Relaxed surfaces of Ti3Te4 (C2/m)

Miller indices refer to the conventional cell with roughly a = 14.6 Å, b = 3.9 Å, c = 7.0 Å, beta = 118.0°. A slab's termination, or an adsorbate's site, needn't be the most stable one. Unless it was free, the lattice is the bulk crystal's, which may come from another functional.

A (20-1) slab (8 Te and 6 Ti atoms, net moment 1 μB), relaxed in r2SCAN:
14
Lattice="3.8756 0 0 1.9378 7.3527 0 0 0 24.601" pbc="T T F"
Te 3.872 6.274 7.334
Te 3.873 2.416 7.719
Ti 1.934 4.363 8.123
Ti 1.936 7.309 9.181
Ti 3.875 2.954 10.449
Te 1.938 4.927 10.706
Te 1.937 0.939 11.058
Te 3.876 2.961 13.543
Te 1.938 6.326 13.895
Ti 1.938 0.946 14.152
Ti 1.94 3.943 15.42
Ti 1.942 6.89 16.478
Te 1.941 1.484 16.882
Te 3.879 4.979 17.267

A (111) slab (32 Te and 24 Ti atoms, net moment 7.1 μB), relaxed in r2SCAN with the first 26 atoms held:
56
Lattice="8.051 0 0 3.8523 14.4826 0 0 0 26.733" pbc="T T F"
Te 1.774 4.173 11.551
Te 7.725 11.414 11.551
Te 5.857 3.862 11.678
Ti 4.055 5.908 11.722
Te 3.758 11.103 11.678
Ti 10.006 13.15 11.722
Te 7.791 0.872 12.047
Ti 7.494 6.067 12.003
Te 5.692 8.113 12.047
Ti 5.394 13.308 12.003
Te 3.823 0.561 12.174
Te 9.775 7.802 12.174
Ti 3.731 3.156 13.367
Ti 9.683 10.397 13.367
Te 3.639 5.751 14.559
Te 9.591 12.992 14.559
Ti 8.02 0.245 14.73
Te 7.723 5.44 14.686
Ti 5.92 7.486 14.73
Te 5.623 12.681 14.686
Ti 3.408 0.404 15.011
Ti 9.359 7.645 15.011
Te 1.606 2.45 15.055
Te 7.557 9.691 15.055
Te 5.689 2.139 15.182
Te 3.59 9.38 15.182
Te 3.869 2.502 8.298
Te 7.984 2.725 8.285
Te 9.84 9.584 8.508
Te 5.773 9.771 8.458
Te 9.532 13.491 8.74
Ti 7.876 11.322 8.908
Ti 2.127 4.447 8.959
Te 3.87 6.496 8.967
Te 5.808 13.493 9.037
Ti 5.622 4.444 9.118
Te 7.819 6.246 9.065
Ti 3.608 11.702 9.117
Ti 7.762 0.326 9.473
Ti 7.798 8.844 10.245
Ti 1.958 1.66 10.263
Ti 5.617 4.709 16.488
Ti 3.405 11.893 16.47
Ti 5.652 13.227 17.26
Ti 1.755 1.852 17.616
Ti 7.792 9.109 17.615
Te 7.607 0.06 17.696
Te 5.595 7.307 17.668
Ti 5.538 2.231 17.825
Te 9.544 7.058 17.766
Ti 3.236 9.107 17.774
Te 3.882 0.063 17.993
Te 3.574 3.969 18.225
Te 7.641 3.782 18.275
Te 5.43 10.828 18.448
Te 9.545 11.052 18.435

A (311) slab (20 Te and 15 Ti atoms, net moment 1.4 μB), relaxed in r2SCAN:
35
Lattice="8.051 0 0 -0.2337 9.3182 0 0 0 25.0742" pbc="T T F"
Te 2.182 0.128 7.241
Te 6.193 0.234 7.431
Te 6.081 3.959 7.888
Ti 3.936 2.064 8.013
Te 2.126 4.062 8.05
Ti 0.35 1.932 8.134
Ti 5.862 6.77 8.158
Te 0.094 6.969 9.647
Ti 4.166 4.401 10.027
Te 3.929 7.259 9.98
Ti 1.691 9.21 10.021
Ti 6.304 8.94 10.252
Te 4.249 1.555 10.604
Te 0.088 1.8 10.757
Te 6.176 4.534 12.039
Te 2.173 4.733 12.195
Ti 7.878 6.683 12.386
Ti 2.22 1.924 12.537
Ti 4.38 6.484 12.688
Te 2.034 8.433 12.879
Te 6.082 8.633 13.035
Te 4.352 2.048 14.317
Te 0.191 2.293 14.47
Ti 5.954 4.226 14.823
Ti 0.041 8.765 15.047
Ti 2.516 3.956 15.054
Te 0.278 5.907 15.094
Te 4.113 6.197 15.427
Ti 4.091 1.916 16.94
Ti 6.396 6.397 16.917
Te 2.081 9.104 17.024
Ti 0.504 1.785 17.061
Te 6.177 9.208 17.186
Te 6.298 3.614 17.643
Te 2.258 3.72 17.833

A (310) slab (32 Te and 24 Ti atoms, net moment 6.2 μB), relaxed in r2SCAN:
56
Lattice="9.3212 0 0 -4.0832 13.1056 0 0 0 26.1853" pbc="T T F"
Te 6.401 0.209 7.478
Te -0.179 6.675 7.578
Te 5.583 10.217 7.794
Te 2.906 3.949 8.063
Ti 4.94 2.244 8.445
Ti -1.642 8.625 8.394
Ti 4.23 12.147 9.028
Te 6.888 3.753 9.21
Te 0.12 10.248 9.328
Te 0.486 1.195 9.667
Ti 4.632 5.277 9.718
Ti -2.261 11.753 9.656
Te 3.104 7.63 9.824
Ti 6.93 1.053 10.228
Ti 0.294 7.55 10.166
Te 4.049 0.791 10.509
Te 6.713 7.35 10.54
Ti 5.153 9.802 10.642
Ti 2.556 3.224 10.77
Te 0.36 4.894 11.188
Te 2.93 11.43 11.281
Ti 5.049 13.025 12.048
Te -2.323 11.109 12.232
Te 4.414 4.579 12.258
Ti 2.355 6.381 12.289
Te 7.326 1.992 12.87
Te 0.586 8.546 12.878
Ti 4.515 1.936 13.072
Ti -2.243 8.481 13.114
Te 1.685 1.871 13.307
Te 4.267 8.425 13.315
Ti -0.083 4.036 13.896
Te 7.179 5.838 13.927
Te 0.512 12.414 13.953
Ti 2.461 10.498 14.137
Te 4.579 12.092 14.905
Te 1.912 5.523 14.997
Ti -0.284 7.193 15.415
Ti 6.44 0.615 15.543
Te 4.88 3.067 15.645
Te -1.778 9.626 15.676
Ti 1.978 2.867 16.019
Ti 4.663 9.364 15.957
Te -0.832 2.787 16.361
Ti 6.961 5.14 16.467
Te 1.786 9.222 16.519
Ti 0.449 11.769 16.529
Te 2.152 0.169 16.858
Te 4.705 6.664 16.975
Ti 3.28 11.376 17.158
Ti 6.653 8.173 17.74
Ti 3.914 1.792 17.791
Te -0.634 6.468 18.123
Te 6.01 0.2 18.391
Te 2.451 3.742 18.607
Te 5.192 10.208 18.707

A (110) slab (12 Te and 9 Ti atoms, net moment 3.6 μB), relaxed in r2SCAN with the first 9 atoms held:
21
Lattice="7.0568 0 0 -3.4594 6.699 0 0 0 25.422" pbc="T T F"
Te 1.172 4.229 10.652
Ti 3.597 5.578 11.06
Te 2.425 0.228 11.468
Ti 0.369 1.943 11.986
Te 4.767 3.348 12.41
Te 2.428 6.687 13.419
Ti 3.228 1.392 13.844
Te 1.172 3.107 14.362
Ti 3.597 4.457 14.77
Te 2.243 2.087 7.193
Te -2.273 4.499 8.496
Ti 0.127 2.988 8.618
Ti 1.299 0.441 9.013
Te 5.759 0.946 9.662
Ti 3.16 2.5 9.915
Te -1.081 5.785 14.992
Ti 0.264 0.777 15.808
Te 4.898 2.391 16.115
Ti 3.642 0.269 16.945
Te 2.396 5.418 17.179
Te 1.575 1.264 18.167

A (11-1) slab (16 Te and 12 Ti atoms, net moment 4.6 μB), relaxed in r2SCAN:
28
Lattice="7.5395 0 0 -3.3054 6.8478 0 0 0 27.2111" pbc="T T F"
Te -0.308 2.53 7.206
Te 1.654 6.173 7.257
Ti 7.228 0.144 8.542
Ti 5.032 1.729 8.623
Ti -0.491 4.864 8.747
Te 2.381 0.733 9.515
Te 4.44 4.313 9.461
Te 0.992 4.088 10.806
Te 6.062 0.742 10.915
Ti -1.567 3.516 11.687
Ti 0.212 6.469 11.944
Ti 1.034 1.562 11.989
Te 3.543 2.3 13.012
Te -2.169 5.823 13.074
Te 1.852 5.757 14.137
Te -0.554 2.433 14.199
Ti 1.954 3.171 15.222
Ti -0.529 5.112 15.267
Ti 4.555 1.216 15.524
Te 4.466 3.991 16.296
Te 1.997 0.645 16.405
Te 0.607 4 17.696
Te 6.088 0.419 17.75
Ti 0.174 6.717 18.464
Ti 5.496 3.004 18.588
Ti 3.3 4.589 18.669
Te 3.297 2.203 20.005
Te -1.971 5.407 19.954

A (31-2) slab (20 Te and 15 Ti atoms, net moment 0.9 μB), relaxed in r2SCAN:
35
Lattice="7.6038 0 0 2.2898 9.0355 0 0 0 27.8366" pbc="T T F"
Te 8.326 6.654 7.344
Te 2.709 3.575 8.645
Te 3.824 8.92 8.714
Ti 6.329 7.716 8.84
Ti 2.992 6.247 9.021
Ti 8.131 5.031 9.536
Te 5.392 0.717 9.857
Te 5.552 5.61 10.246
Ti 2.889 1.435 10.821
Ti 2.388 9.003 11.25
Te 8.039 2.804 11.432
Te 1.95 6.24 11.513
Ti 7.072 7.613 11.616
Te 4.25 3.259 12.448
Te 4.711 8.558 12.736
Ti 1.869 4.123 13.533
Te 8.514 8.986 13.787
Ti 6.616 2.744 13.918
Te 7.008 5.537 14.05
Ti 3.759 1.365 14.304
Te 3.208 5.966 15.1
Te 1.378 2.229 15.389
Ti 8.45 6.91 16.22
Te 5.968 8.284 16.323
Te 5.193 2.683 16.405
Ti 5.53 5.52 16.586
Ti 2.739 4.053 17.015
Te 2.366 8.913 17.591
Te 7.84 4.77 17.98
Ti 5.101 0.457 18.3
Ti 4.927 8.276 18.816
Ti 9.193 6.807 18.997
Te 4.094 5.603 19.123
Te 2.919 1.913 19.192
Te 7.196 7.869 20.493
